Relaxed crystal structures

CaMnHf2Se6 (R-3m), relaxed in r2SCAN:
{"group": "R-3m", "cell": {"a": 3.76, "c": 60.617}, "sites": [["Ca", "3a", 0, 0, 0], ["Mn", "3b", 0, 0, 0.5], ["Hf", "6c", 0, 0, 0.2751], ["Se", "6c", 0, 0, 0.0834], ["Se", "6c", 0, 0, 0.1449], ["Se", "6c", 0, 0, 0.364]]}

CaMnHf2Se6 (C2/m), relaxed in r2SCAN:
{"group": "C2/m", "cell": {"a": 6.677, "b": 11.456, "c": 7.271, "beta": 108.82}, "sites": [["Mn", "2b", 0, 0.5, 0], ["Hf", "4g", 0, 0.1659, 0], ["Ca", "2c", 0, 0, 0.5], ["Se", "4i", 0.2381, 0, 0.2257], ["Se", "8j", 0.2472, 0.3302, 0.2206]]}

CaMnHf2Se6 (P-31m), relaxed in r2SCAN:
{"group": "P-31m", "cell": {"a": 6.624, "c": 6.876}, "sites": [["Mn", "1a", 0, 0, 0], ["Ca", "1b", 0, 0, 0.5], ["Hf", "2c", "1/3", "2/3", 0], ["Se", "6k", 0.3417, 0, 0.2237]]}

CaMnHf2Se6 (Fdd2), relaxed in r2SCAN:
{"group": "Fdd2", "cell": {"a": 7.962, "b": 11.146, "c": 23.132}, "sites": [["Hf", "8a", 0, 0, 0.081], ["Hf", "8a", 0, 0, 0.9122], ["Ca", "8a", 0, 0, 0.2472], ["Mn", "8a", 0, 0, 0.7489], ["Se", "16b", 0.2326, 0.0101, -0.0051], ["Se", "16b", 0.2522, 0.0099, 0.1572], ["Se", "16b", 0.2394, 0.9908, 0.8312]]}

CaMnHf2Se6 (P-1), relaxed in r2SCAN:
{"group": "P-1", "cell": {"a": 3.893, "b": 9.616, "c": 14.2, "alpha": 90.79, "beta": 91.95, "gamma": 93.12}, "sites": [["Ca", "2i", 0.2288, 0.4994, 0.3657], ["Mn", "2i", 0.1457, 0.0551, 0.1041], ["Hf", "2i", 0.2578, 0.1634, 0.5511], ["Hf", "2i", 0.295, 0.6685, 0.9635], ["Se", "2i", 0.1583, 0.1828, 0.9435], ["Se", "2i", 0.2393, 0.4873, 0.111], ["Se", "2i", 0.2509, 0.999, 0.3887], ["Se", "2i", 0.2533, 0.6811, 0.5379], ["Se", "2i", 0.2634, 0.3144, 0.6986], ["Se", "2i", 0.3241, 0.8283, 0.8172]]}

CaHfSe3 (Pnma), relaxed in r2SCAN:
{"group": "Pnma", "cell": {"a": 8.853, "b": 3.854, "c": 14.521}, "sites": [["Ca", "4c", 0.0956, 0.25, 0.1999], ["Hf", "4c", 0.3102, 0.25, 0.9549], ["Se", "4c", 0.0028, 0.25, 0.3953], ["Se", "4c", 0.1789, 0.25, 0.7953], ["Se", "4c", 0.3394, 0.25, 0.5406]]}

CaMnHf2Se6 (I41/amd), relaxed in r2SCAN:
{"group": "I4_1/amd", "origin": 2, "cell": {"a": 7.945, "c": 33.666}, "sites": [["Mn", "8e", 0, 0.25, 0.2071], ["Ca", "8c", 0, 0, 0], ["Hf", "16h", 0, 0.982, 0.3326], ["Se", "16h", 0, 1.0107, 0.2557], ["Se", "16h", 0, 0.019, 0.0867], ["Se", "16h", 0, 0.0196, 0.4134]]}

CaMnHf2Se6 (R3), relaxed in r2SCAN:
{"group": "R3", "cell": {"a": 6.818, "c": 18.797}, "sites": [["Hf", "3a", 0, 0, 0.159], ["Ca", "3a", 0, 0, 0.3532], ["Hf", "3a", 0, 0, 0.84], ["Mn", "3a", 0, 0, 0.6478], ["Se", "9b", 0.3226, 0.0048, 0.245], ["Se", "9b", 0.6787, 0.9567, 0.7485]]}

CaMnHf2Se6 (Cmc21), relaxed in r2SCAN:
{"group": "Cmc2_1", "cell": {"a": 3.831, "b": 12.901, "c": 19.71}, "sites": [["Ca", "4a", 0, 0.3302, 0.25], ["Hf", "4a", 0, 0.601, 0.1322], ["Hf", "4a", 0, 0.5679, 0.3819], ["Mn", "4a", 0, 0.8938, 0.0348], ["Se", "4a", 0, 0.2332, 0.1003], ["Se", "4a", 0, 0.1996, 0.4202], ["Se", "4a", 0, 0.5215, 0.0049], ["Se", "4a", 0, 0.6604, 0.2589], ["Se", "4a", 0, 0.9581, 0.1607], ["Se", "4a", 0, 0.9372, 0.3436]]}

CaMnHf2Se6 (P2/m), relaxed in r2SCAN:
{"group": "P2/m", "cell": {"a": 6.696, "b": 3.865, "c": 78.153, "beta": 91.69}, "sites": [["Mn", "1a", 0, 0, 0], ["Mn", "1e", 0.5, 0.5, 0], ["Se", "2m", 0.6738, 0, 0.0196], ["Se", "2n", 0.174, 0.5, 0.0196], ["Ca", "2m", 0.3484, 0, 0.0431], ["Ca", "2n", 0.8488, 0.5, 0.0431], ["Se", "2m", 0.023, 0, 0.0666], ["Se", "2n", 0.5237, 0.5, 0.0666], ["Mn", "2m", 0.6962, 0, 0.0862], ["Mn", "2n", 0.1983, 0.5, 0.0862], ["Se", "2m", 0.3696, 0, 0.1059], ["Se", "2n", 0.8727, 0.5, 0.1058], ["Ca", "2m", 0.0422, 0, 0.1294], ["Ca", "2n", 0.5493, 0.5, 0.1292], ["Se", "2m", 0.7159, 0, 0.1528], ["Se", "2n", 0.2254, 0.5, 0.1526], ["Hf", "2m", 0.3844, 0, 0.1754], ["Mn", "2n", 0.8932, 0.5, 0.1754], ["Se", "2m", 0.0674, 0, 0.1918], ["Se", "2n", 0.5577, 0.5, 0.1923], ["Se", "2m", 0.7427, 0, 0.2352], ["Se", "2n", 0.2428, 0.5, 0.2352], ["Hf", "2m", 0.416, 0, 0.2546], ["Hf", "2n", 0.9162, 0.5, 0.2546], ["Se", "2m", 0.0893, 0, 0.2739], ["Se", "2n", 0.5897, 0.5, 0.2739], ["Se", "2m", 0.7711, 0, 0.317], ["Se", "2n", 0.271, 0.5, 0.317], ["Hf", "2m", 0.4444, 0, 0.3364], ["Hf", "2n", 0.9444, 0.5, 0.3364], ["Se", "2m", 0.1178, 0, 0.3557], ["Se", "2n", 0.6178, 0.5, 0.3557], ["Se", "2m", 0.799, 0, 0.3988], ["Se", "2n", 0.299, 0.5, 0.3988], ["Hf", "2m", 0.4723, 0, 0.4182], ["Hf", "2n", 0.9723, 0.5, 0.4182], ["Se", "2m", 0.1457, 0, 0.4376], ["Se", "2n", 0.6457, 0.5, 0.4376], ["Se", "2m", 0.8267, 0, 0.4806], ["Se", "2n", 0.3267, 0.5, 0.4806], ["Hf", "1g", 0.5, 0, 0.5], ["Hf", "1f", 0, 0.5, 0.5]]}

CaMnHf2Se6 (C2), relaxed in r2SCAN:
{"group": "C2", "cell": {"a": 6.621, "b": 11.535, "c": 7.211, "beta": 107.65}, "sites": [["Mn", "2a", 0, 0.5, 0], ["Hf", "2a", 0, 0.1724, 0], ["Hf", "2a", 0, 0.8382, 0], ["Ca", "2b", 0, 0.3422, 0.5], ["Se", "4c", 0.2339, 0.006, 0.2214], ["Se", "4c", 0.246, 0.3341, 0.225], ["Se", "4c", 0.2423, 0.6749, 0.2227]]}

CaMnHf2Se6 (C2/m), relaxed in r2SCAN:
{"group": "C2/m", "cell": {"a": 6.662, "b": 11.648, "c": 13.359, "beta": 99.35}, "sites": [["Ca", "4g", 0, 0.3361, 0], ["Mn", "4i", 0.4306, 0, 0.2666], ["Hf", "8j", 0.9229, 0.1672, 0.2673], ["Se", "4i", 0.723, 0, 0.1408], ["Se", "8j", 0.7119, 0.3289, 0.1409], ["Se", "4i", 0.1207, 0, 0.37], ["Se", "8j", 0.1275, 0.3295, 0.3733]]}

CaMnHf2Se6 (P212121), relaxed in r2SCAN:
{"group": "P2_12_12_1", "cell": {"a": 12.117, "b": 11.472, "c": 14.133}, "sites": [["Ca", "4a", 0.7596, 0.2378, 0.924], ["Ca", "4a", 0.7642, 0.5949, 0.9241], ["Mn", "4a", 0.4151, 0.2546, 0.3444], ["Hf", "4a", 0.4108, 0.5832, 0.3433], ["Hf", "4a", 0.4149, 0.9175, 0.3436], ["Mn", "4a", 0.4394, 0.2511, 0.8547], ["Hf", "4a", 0.4465, 0.5867, 0.8649], ["Hf", "4a", 0.4524, 0.9169, 0.8616], ["Se", "4a", 0.1976, 0.2475, 0.4036], ["Se", "4a", 0.2027, 0.5794, 0.4087], ["Se", "4a", 0.2034, 0.9181, 0.4136], ["Se", "4a", 0.1262, 0.2495, 0.7196], ["Se", "4a", 0.1242, 0.5791, 0.7147], ["Se", "4a", 0.125, 0.917, 0.7147], ["Se", "4a", 0.5341, 0.2506, 0.0344], ["Se", "4a", 0.5418, 0.5849, 0.0335], ["Se", "4a", 0.5234, 0.9208, 0.0369], ["Se", "4a", 0.4033, 0.2526, 0.6724], ["Se", "4a", 0.4073, 0.5862, 0.68], ["Se", "4a", 0.4039, 0.9197, 0.6768]]}

CaMnHf2Se6 (C2/m), relaxed in r2SCAN+rVV10:
{"group": "C2/m", "cell": {"a": 6.631, "b": 11.42, "c": 7.179, "beta": 108.84}, "sites": [["Mn", "2b", 0, 0.5, 0], ["Hf", "4g", 0, 0.1657, 0], ["Ca", "2c", 0, 0, 0.5], ["Se", "4i", 0.2416, 0, 0.228], ["Se", "8j", 0.2472, 0.3295, 0.2243]]}

CaMnHf2Se6 (P312), relaxed in r2SCAN:
{"group": "P312", "cell": {"a": 6.599, "c": 7.114}, "sites": [["Mn", "1a", 0, 0, 0], ["Hf", "1c", "1/3", "2/3", 0], ["Hf", "1e", "2/3", "1/3", 0], ["Ca", "1d", "1/3", "2/3", 0.5], ["Se", "6l", 0.3394, 1.0011, 0.2178]]}

CaMnHf2Se6 (C2/m), relaxed in r2SCAN:
{"group": "C2/m", "cell": {"a": 6.642, "b": 34.606, "c": 7.232, "beta": 108.91}, "sites": [["Ca", "2a", 0, 0, 0], ["Ca", "4g", 0, 0.1142, 0], ["Mn", "2d", 0, 0.5, 0.5], ["Mn", "4h", 0, 0.386, 0.5], ["Hf", "4h", 0, 0.0558, 0.5], ["Hf", "4h", 0, 0.167, 0.5], ["Hf", "4h", 0, 0.2765, 0.5], ["Se", "4i", 0.2423, 0, 0.7231], ["Se", "8j", 0.2408, 0.1118, 0.7253], ["Se", "8j", 0.2465, 0.3305, 0.7237], ["Se", "8j", 0.2453, 0.4433, 0.7222], ["Se", "8j", 0.2484, 0.222, 0.7235]]}
